Relaxed structures from a DFT study of these cases:
- interstitial Mn in CoSi2 (Fm-3m)
- Mn on Co's site in CoSi2 (Fm-3m)
- Mn on Si's site in CoSi2 (Fm-3m)

They can include metastable forms and reference structures, such as a clean host or a free molecule. Learned potentials proposed many of the starting structures, and made any amorphous part.

A periodic cell (Co64MnSi128, net moment 2.8 μB), relaxed in r2SCAN:
193
Lattice="0 10.632 10.632 10.632 0 10.632 10.632 10.632 0" pbc="T T T"
Co 7.974 7.974 0.002
Co 2.658 2.658 0.078
Si 1.245 1.245 1.245
Si 4.071 4.071 1.245
Si 6.652 6.652 1.331
Si 9.296 9.296 1.331
Co 2.658 0.078 2.658
Co 0.078 2.658 2.658
Mn 2.658 2.658 2.658
Co 5.238 2.658 2.658
Co 2.658 5.238 2.658
Si 6.648 3.983 3.983
Si 3.983 6.648 3.983
Si 9.303 6.645 3.983
Si 6.652 6.652 3.985
Si 6.645 9.303 3.983
Si 9.296 9.296 3.985
Si 11.965 9.3 3.983
Si 9.3 11.965 3.983
Si 4.071 1.245 4.071
Si 1.245 4.071 4.071
Si 4.071 4.071 4.071
Si 11.877 11.877 4.071
Co 2.658 2.658 5.238
Co 5.342 5.342 5.342
Co 10.631 5.317 5.317
Co 7.974 7.974 5.314
Co 5.317 10.631 5.317
Co 10.606 10.606 5.342
Si 3.983 3.983 6.648
Si 9.303 3.983 6.645
Si 9.304 6.644 6.644
Si 11.965 6.645 6.645
Si 3.983 9.303 6.645
Si 6.644 9.304 6.644
Si 6.645 11.965 6.645
Si 11.965 11.965 6.648
Si 14.615 11.965 6.648
Si 11.965 14.615 6.648
Si 6.652 1.331 6.652
Si 6.652 3.985 6.652
Si 1.331 6.652 6.652
Si 3.985 6.652 6.652
Si 6.658 6.658 6.658
Si 9.29 9.29 6.658
Si 11.963 9.296 6.652
Si 14.617 9.296 6.652
Si 9.296 11.963 6.652
Si 9.296 14.617 6.652
Co 7.974 0.002 7.974
Co 7.974 5.314 7.974
Co 0.002 7.974 7.974
Co 5.314 7.974 7.974
Co 10.634 7.974 7.974
Co 15.946 7.974 7.974
Co 7.974 10.634 7.974
Co 13.29 10.64 7.969
Co 10.64 13.29 7.969
Co 15.94 13.29 7.969
Co 7.974 15.946 7.974
Co 13.29 15.94 7.969
Si 9.296 1.331 9.296
Si 6.645 3.983 9.303
Si 9.296 3.985 9.296
Si 11.965 3.983 9.3
Si 3.983 6.645 9.303
Si 6.644 6.644 9.304
Si 9.29 6.658 9.29
Si 11.963 6.652 9.296
Si 14.617 6.652 9.296
Si 1.331 9.296 9.296
Si 3.985 9.296 9.296
Si 6.658 9.29 9.29
Si 9.304 9.304 9.304
Si 11.965 9.303 9.303
Si 14.615 9.303 9.303
Si 17.276 9.304 9.304
Si 3.983 11.965 9.3
Si 6.652 11.963 9.296
Si 9.303 11.965 9.303
Si 11.961 11.961 9.308
Si 14.619 11.961 9.308
Si 17.277 11.965 9.303
Si 6.652 14.617 9.296
Si 9.303 14.615 9.303
Si 11.961 14.619 9.308
Si 14.619 14.619 9.308
Si 9.304 17.276 9.304
Si 11.965 17.277 9.303
Co 5.317 5.317 10.631
Co 10.606 5.342 10.606
Co 7.974 7.974 10.634
Co 13.29 7.969 10.64
Co 5.342 10.606 10.606
Co 10.631 10.631 10.631
Co 15.949 10.631 10.631
Co 7.969 13.29 10.64
Co 13.29 13.29 10.633
Co 18.611 13.29 10.64
Co 10.631 15.949 10.631
Co 13.29 18.611 10.64
Si 11.877 4.071 11.877
Si 4.071 11.877 11.877
Si 9.3 3.983 11.965
Si 6.645 6.645 11.965
Si 11.965 6.648 11.965
Si 14.615 6.648 11.965
Si 9.296 6.652 11.963
Si 3.983 9.3 11.965
Si 6.652 9.296 11.963
Si 9.303 9.303 11.965
Si 11.961 9.308 11.961
Si 14.619 9.308 11.961
Si 17.277 9.303 11.965
Si 6.648 11.965 11.965
Si 9.308 11.961 11.961
Si 11.96 11.96 11.96
Si 14.619 11.96 11.96
Si 17.272 11.961 11.961
Si 19.932 11.965 11.965
Si 6.648 14.615 11.965
Si 9.308 14.619 11.961
Si 11.96 14.619 11.96
Si 14.619 14.619 11.96
Si 17.272 14.619 11.961
Si 9.303 17.277 11.965
Si 11.961 17.272 11.961
Si 14.619 17.272 11.961
Si 11.965 19.932 11.965
Co 10.64 7.969 13.29
Co 15.94 7.969 13.29
Co 7.969 10.64 13.29
Co 13.29 10.633 13.29
Co 18.611 10.64 13.29
Co 10.633 13.29 13.29
Co 15.947 13.29 13.29
Co 7.969 15.94 13.29
Co 13.29 15.947 13.29
Co 18.611 15.94 13.29
Co 10.64 18.611 13.29
Co 15.94 18.611 13.29
Si 11.965 6.648 14.615
Si 9.296 6.652 14.617
Si 6.652 9.296 14.617
Si 9.303 9.303 14.615
Si 11.961 9.308 14.619
Si 14.619 9.308 14.619
Si 6.648 11.965 14.615
Si 9.308 11.961 14.619
Si 11.96 11.96 14.619
Si 14.619 11.96 14.619
Si 17.272 11.961 14.619
Si 9.308 14.619 14.619
Si 11.96 14.619 14.619
Si 14.619 14.619 14.619
Si 17.272 14.619 14.619
Si 19.932 14.615 14.615
Si 11.961 17.272 14.619
Si 14.619 17.272 14.619
Si 17.277 17.277 14.615
Si 14.615 19.932 14.615
Co 7.974 7.974 15.946
Co 13.29 7.969 15.94
Co 10.631 10.631 15.949
Co 7.969 13.29 15.94
Co 13.29 13.29 15.947
Co 18.611 13.29 15.94
Co 15.949 15.949 15.949
Co 13.29 18.611 15.94
Co 21.238 15.974 15.974
Co 15.974 21.238 15.974
Si 9.304 9.304 17.276
Si 11.965 9.303 17.277
Si 9.303 11.965 17.277
Si 11.961 11.961 17.272
Si 14.619 11.961 17.272
Si 11.961 14.619 17.272
Si 14.619 14.619 17.272
Si 17.277 14.615 17.277
Si 14.615 17.277 17.277
Si 17.276 17.276 17.276
Si 19.922 17.29 17.29
Si 17.29 19.922 17.29
Co 13.29 10.64 18.611
Co 10.64 13.29 18.611
Co 15.94 13.29 18.611
Co 13.29 15.94 18.611
Si 11.965 11.965 19.932
Si 14.615 14.615 19.932
Si 17.29 17.29 19.922
Si 19.922 19.922 19.922
Co 15.974 15.974 21.238
Co 21.238 21.238 21.238

A periodic cell (Co63MnSi128, net moment 2.1 μB), relaxed in r2SCAN:
192
Lattice="0 10.632 10.632 10.632 0 10.632 10.632 10.632 0" pbc="T T T"
Mn 0 0 0
Co 2.67 2.67 0
Co 5.316 5.316 0
Co 7.962 7.962 0
Si 3.992 3.992 1.333
Si 6.64 6.64 1.333
Si 1.365 1.365 1.365
Si 9.267 9.267 1.365
Co 2.67 0 2.67
Co 0 2.67 2.67
Co 5.318 2.659 2.659
Co 2.659 5.318 2.659
Co 7.973 5.314 2.659
Co 5.314 7.973 2.659
Co 10.632 7.962 2.67
Co 7.962 10.632 2.67
Si 3.992 1.333 3.992
Si 1.333 3.992 3.992
Si 3.989 3.989 3.989
Si 6.645 3.987 3.987
Si 3.987 6.645 3.987
Si 6.643 6.643 3.989
Si 9.299 6.64 3.992
Si 6.64 9.299 3.992
Si 9.301 9.301 3.995
Si 11.963 9.301 3.995
Si 9.301 11.963 3.995
Si 11.963 11.963 3.995
Co 5.316 0 5.316
Co 2.659 2.659 5.318
Co 7.973 2.659 5.314
Co 0 5.316 5.316
Co 5.316 5.316 5.316
Co 10.632 5.316 5.316
Co 2.659 7.973 5.314
Co 7.973 7.973 5.318
Co 13.291 7.973 5.318
Co 5.316 10.632 5.316
Co 10.632 10.632 5.317
Co 7.973 13.291 5.318
Si 6.64 1.333 6.64
Si 3.987 3.987 6.645
Si 6.643 3.989 6.643
Si 9.299 3.992 6.64
Si 1.333 6.64 6.64
Si 3.989 6.643 6.643
Si 6.645 6.645 6.645
Si 9.303 6.646 6.646
Si 11.96 6.646 6.646
Si 3.992 9.299 6.64
Si 6.646 9.303 6.646
Si 9.302 9.302 6.646
Si 11.961 9.302 6.646
Si 14.618 9.303 6.646
Si 6.646 11.96 6.646
Si 9.302 11.961 6.646
Si 11.961 11.961 6.646
Si 14.618 11.96 6.646
Si 9.303 14.618 6.646
Si 11.96 14.618 6.646
Co 7.962 0 7.962
Co 5.314 2.659 7.973
Co 10.632 2.67 7.962
Co 2.659 5.314 7.973
Co 7.973 5.318 7.973
Co 13.291 5.318 7.973
Co 0 7.962 7.962
Co 5.318 7.973 7.973
Co 10.632 7.974 7.974
Co 15.946 7.973 7.973
Co 2.67 10.632 7.962
Co 7.974 10.632 7.974
Co 13.29 10.632 7.974
Co 5.318 13.291 7.973
Co 10.632 13.29 7.974
Co 7.973 15.946 7.973
Si 9.267 1.365 9.267
Si 6.64 3.992 9.299
Si 9.301 3.995 9.301
Si 11.963 3.995 9.301
Si 3.992 6.64 9.299
Si 6.646 6.646 9.303
Si 9.302 6.646 9.302
Si 11.961 6.646 9.302
Si 14.618 6.646 9.303
Si 1.365 9.267 9.267
Si 3.995 9.301 9.301
Si 6.646 9.302 9.302
Si 9.303 9.303 9.303
Si 11.961 9.303 9.303
Si 14.618 9.302 9.302
Si 17.269 9.301 9.301
Si 3.995 11.963 9.301
Si 6.646 11.961 9.302
Si 9.303 11.961 9.303
Si 11.961 11.961 9.303
Si 14.618 11.961 9.302
Si 17.269 11.963 9.301
Si 6.646 14.618 9.303
Si 9.302 14.618 9.302
Si 11.961 14.618 9.302
Si 14.618 14.618 9.303
Si 9.301 17.269 9.301
Si 11.963 17.269 9.301
Co 7.962 2.67 10.632
Co 5.316 5.316 10.632
Co 10.632 5.317 10.632
Co 2.67 7.962 10.632
Co 7.974 7.974 10.632
Co 13.29 7.974 10.632
Co 5.317 10.632 10.632
Co 10.632 10.632 10.632
Co 15.947 10.632 10.632
Co 7.974 13.29 10.632
Co 13.29 13.29 10.632
Co 10.632 15.947 10.632
Si 9.301 3.995 11.963
Si 11.963 3.995 11.963
Si 6.646 6.646 11.96
Si 9.302 6.646 11.961
Si 11.961 6.646 11.961
Si 14.618 6.646 11.96
Si 3.995 9.301 11.963
Si 6.646 9.302 11.961
Si 9.303 9.303 11.961
Si 11.961 9.303 11.961
Si 14.618 9.302 11.961
Si 17.269 9.301 11.963
Si 3.995 11.963 11.963
Si 6.646 11.961 11.961
Si 9.303 11.961 11.961
Si 11.961 11.961 11.961
Si 14.618 11.961 11.961
Si 17.269 11.963 11.963
Si 19.899 11.997 11.997
Si 6.646 14.618 11.96
Si 9.302 14.618 11.961
Si 11.961 14.618 11.961
Si 14.618 14.618 11.96
Si 17.272 14.624 11.965
Si 9.301 17.269 11.963
Si 11.963 17.269 11.963
Si 14.624 17.272 11.965
Si 11.997 19.899 11.997
Co 7.973 5.318 13.291
Co 5.318 7.973 13.291
Co 10.632 7.974 13.29
Co 7.974 10.632 13.29
Co 13.29 10.632 13.29
Co 10.632 13.29 13.29
Co 15.946 13.291 13.291
Co 13.291 15.946 13.291
Si 9.303 6.646 14.618
Si 11.96 6.646 14.618
Si 6.646 9.303 14.618
Si 9.302 9.302 14.618
Si 11.961 9.302 14.618
Si 14.618 9.303 14.618
Si 6.646 11.96 14.618
Si 9.302 11.961 14.618
Si 11.961 11.961 14.618
Si 14.618 11.96 14.618
Si 17.272 11.965 14.624
Si 9.303 14.618 14.618
Si 11.96 14.618 14.618
Si 14.619 14.619 14.619
Si 17.275 14.621 14.621
Si 19.93 14.624 14.624
Si 11.965 17.272 14.624
Si 14.621 17.275 14.621
Si 17.276 17.276 14.619
Si 14.624 19.93 14.624
Co 7.973 7.973 15.946
Co 10.632 10.632 15.947
Co 13.291 13.291 15.946
Co 15.948 15.948 15.948
Si 9.301 9.301 17.269
Si 11.963 9.301 17.269
Si 9.301 11.963 17.269
Si 11.963 11.963 17.269
Si 14.624 11.965 17.272
Si 11.965 14.624 17.272
Si 14.621 14.621 17.275
Si 17.276 14.619 17.276
Si 14.619 17.276 17.276
Si 17.275 17.275 17.275
Si 19.93 17.272 17.272
Si 17.272 19.93 17.272
Si 11.997 11.997 19.899
Si 14.624 14.624 19.93
Si 17.272 17.272 19.93
Si 19.899 19.899 19.899

A periodic cell (Co64MnSi127, net moment 2.5 μB), relaxed in r2SCAN:
192
Lattice="0 10.632 10.632 10.632 0 10.632 10.632 10.632 0" pbc="T T T"
Co 5.319 5.319 -0.001
Co 7.971 7.971 -0.001
Mn 1.329 1.329 1.329
Si 3.994 3.994 1.326
Si 6.645 6.645 1.329
Si 9.296 9.296 1.326
Co 5.316 2.661 2.661
Co 2.661 5.316 2.661
Co 7.974 5.316 2.658
Co 5.316 7.974 2.658
Co 10.629 7.974 2.661
Co 7.974 10.629 2.661
Si 3.994 1.326 3.994
Si 1.326 3.994 3.994
Si 3.988 3.988 3.988
Si 6.647 3.989 3.989
Si 3.989 6.647 3.989
Si 6.645 6.645 3.985
Si 9.301 6.643 3.989
Si 6.643 9.301 3.989
Si 9.302 9.302 3.988
Si 11.964 9.296 3.994
Si 9.296 11.964 3.994
Si 11.961 11.961 3.994
Co 5.319 -0.001 5.319
Co 2.661 2.661 5.316
Co 7.974 2.658 5.316
Co -0.001 5.319 5.319
Co 5.317 5.317 5.317
Co 10.632 5.316 5.316
Co 2.658 7.974 5.316
Co 7.973 7.973 5.317
Co 13.291 7.971 5.319
Co 5.316 10.632 5.316
Co 10.629 10.629 5.316
Co 7.971 13.291 5.319
Si 6.645 1.329 6.645
Si 3.989 3.989 6.647
Si 6.645 3.985 6.645
Si 9.301 3.989 6.643
Si 1.329 6.645 6.645
Si 3.985 6.645 6.645
Si 6.645 6.645 6.645
Si 9.305 6.645 6.645
Si 11.961 6.645 6.645
Si 3.989 9.301 6.643
Si 6.645 9.305 6.645
Si 9.301 9.301 6.647
Si 11.961 9.302 6.647
Si 14.617 9.304 6.645
Si 6.645 11.961 6.645
Si 9.302 11.961 6.647
Si 11.961 11.961 6.643
Si 14.62 11.961 6.647
Si 9.304 14.617 6.645
Si 11.961 14.62 6.647
Co 7.971 -0.001 7.971
Co 5.316 2.658 7.974
Co 10.629 2.661 7.974
Co 2.658 5.316 7.974
Co 7.973 5.317 7.973
Co 13.291 5.319 7.971
Co -0.001 7.971 7.971
Co 5.317 7.973 7.973
Co 10.632 7.974 7.974
Co 15.947 7.975 7.975
Co 2.661 10.629 7.974
Co 7.974 10.632 7.974
Co 13.289 10.633 7.973
Co 5.319 13.291 7.971
Co 10.633 13.289 7.973
Co 7.975 15.947 7.975
Si 9.296 1.326 9.296
Si 6.643 3.989 9.301
Si 9.302 3.988 9.302
Si 11.964 3.994 9.296
Si 3.989 6.643 9.301
Si 6.645 6.645 9.305
Si 9.301 6.647 9.301
Si 11.961 6.647 9.302
Si 14.617 6.645 9.304
Si 1.326 9.296 9.296
Si 3.988 9.302 9.302
Si 6.647 9.301 9.301
Si 9.302 9.302 9.302
Si 11.962 9.303 9.303
Si 14.618 9.304 9.304
Si 17.277 9.304 9.304
Si 3.994 11.964 9.296
Si 6.647 11.961 9.302
Si 9.303 11.962 9.303
Si 11.961 11.961 9.304
Si 14.619 11.96 9.303
Si 17.275 11.961 9.302
Si 6.645 14.617 9.304
Si 9.304 14.618 9.304
Si 11.96 14.619 9.303
Si 14.619 14.619 9.302
Si 9.304 17.277 9.304
Si 11.961 17.275 9.302
Co 7.974 2.661 10.629
Co 5.316 5.316 10.632
Co 10.629 5.316 10.629
Co 2.661 7.974 10.629
Co 7.974 7.974 10.632
Co 13.289 7.973 10.633
Co 5.316 10.629 10.629
Co 10.632 10.632 10.632
Co 15.948 10.633 10.633
Co 7.973 13.289 10.633
Co 13.29 13.29 10.632
Co 10.633 15.948 10.633
Si 9.296 3.994 11.964
Si 11.961 3.994 11.961
Si 6.645 6.645 11.961
Si 9.302 6.647 11.961
Si 11.961 6.643 11.961
Si 14.62 6.647 11.961
Si 3.994 9.296 11.964
Si 6.647 9.302 11.961
Si 9.303 9.303 11.962
Si 11.961 9.304 11.961
Si 14.619 9.303 11.96
Si 17.275 9.302 11.961
Si 3.994 11.961 11.961
Si 6.643 11.961 11.961
Si 9.304 11.961 11.961
Si 11.961 11.961 11.961
Si 14.618 11.961 11.961
Si 17.278 11.961 11.961
Si 19.928 11.961 11.961
Si 6.647 14.62 11.961
Si 9.303 14.619 11.96
Si 11.961 14.618 11.961
Si 14.619 14.619 11.962
Si 17.275 14.62 11.961
Si 9.302 17.275 11.961
Si 11.961 17.278 11.961
Si 14.62 17.275 11.961
Si 11.961 19.928 11.961
Co 7.971 5.319 13.291
Co 5.319 7.971 13.291
Co 10.633 7.973 13.289
Co 7.973 10.633 13.289
Co 13.29 10.632 13.29
Co 10.632 13.29 13.29
Co 15.948 13.289 13.289
Co 21.255 13.299 13.299
Co 13.289 15.948 13.289
Co 13.299 21.255 13.299
Si 9.304 6.645 14.617
Si 11.961 6.647 14.62
Si 6.645 9.304 14.617
Si 9.304 9.304 14.618
Si 11.96 9.303 14.619
Si 14.619 9.302 14.619
Si 6.647 11.961 14.62
Si 9.303 11.96 14.619
Si 11.961 11.961 14.618
Si 14.619 11.962 14.619
Si 17.275 11.961 14.62
Si 9.302 14.619 14.619
Si 11.962 14.619 14.619
Si 14.618 14.618 14.618
Si 17.277 14.617 14.617
Si 19.931 14.623 14.623
Si 11.961 17.275 14.62
Si 14.617 17.277 14.617
Si 17.277 17.277 14.623
Si 14.623 19.931 14.623
Co 7.975 7.975 15.947
Co 10.633 10.633 15.948
Co 13.289 13.289 15.948
Co 15.947 15.947 15.947
Si 9.304 9.304 17.277
Si 11.961 9.302 17.275
Si 9.302 11.961 17.275
Si 11.961 11.961 17.278
Si 14.62 11.961 17.275
Si 11.961 14.62 17.275
Si 14.617 14.617 17.277
Si 17.277 14.623 17.277
Si 14.623 17.277 17.277
Si 17.277 17.277 17.277
Si 19.931 17.277 17.277
Si 17.277 19.931 17.277
Si 11.961 11.961 19.928
Si 14.623 14.623 19.931
Si 17.277 17.277 19.931
Si 19.931 19.931 19.931
Co 13.299 13.299 21.255
Co 21.255 21.255 21.255
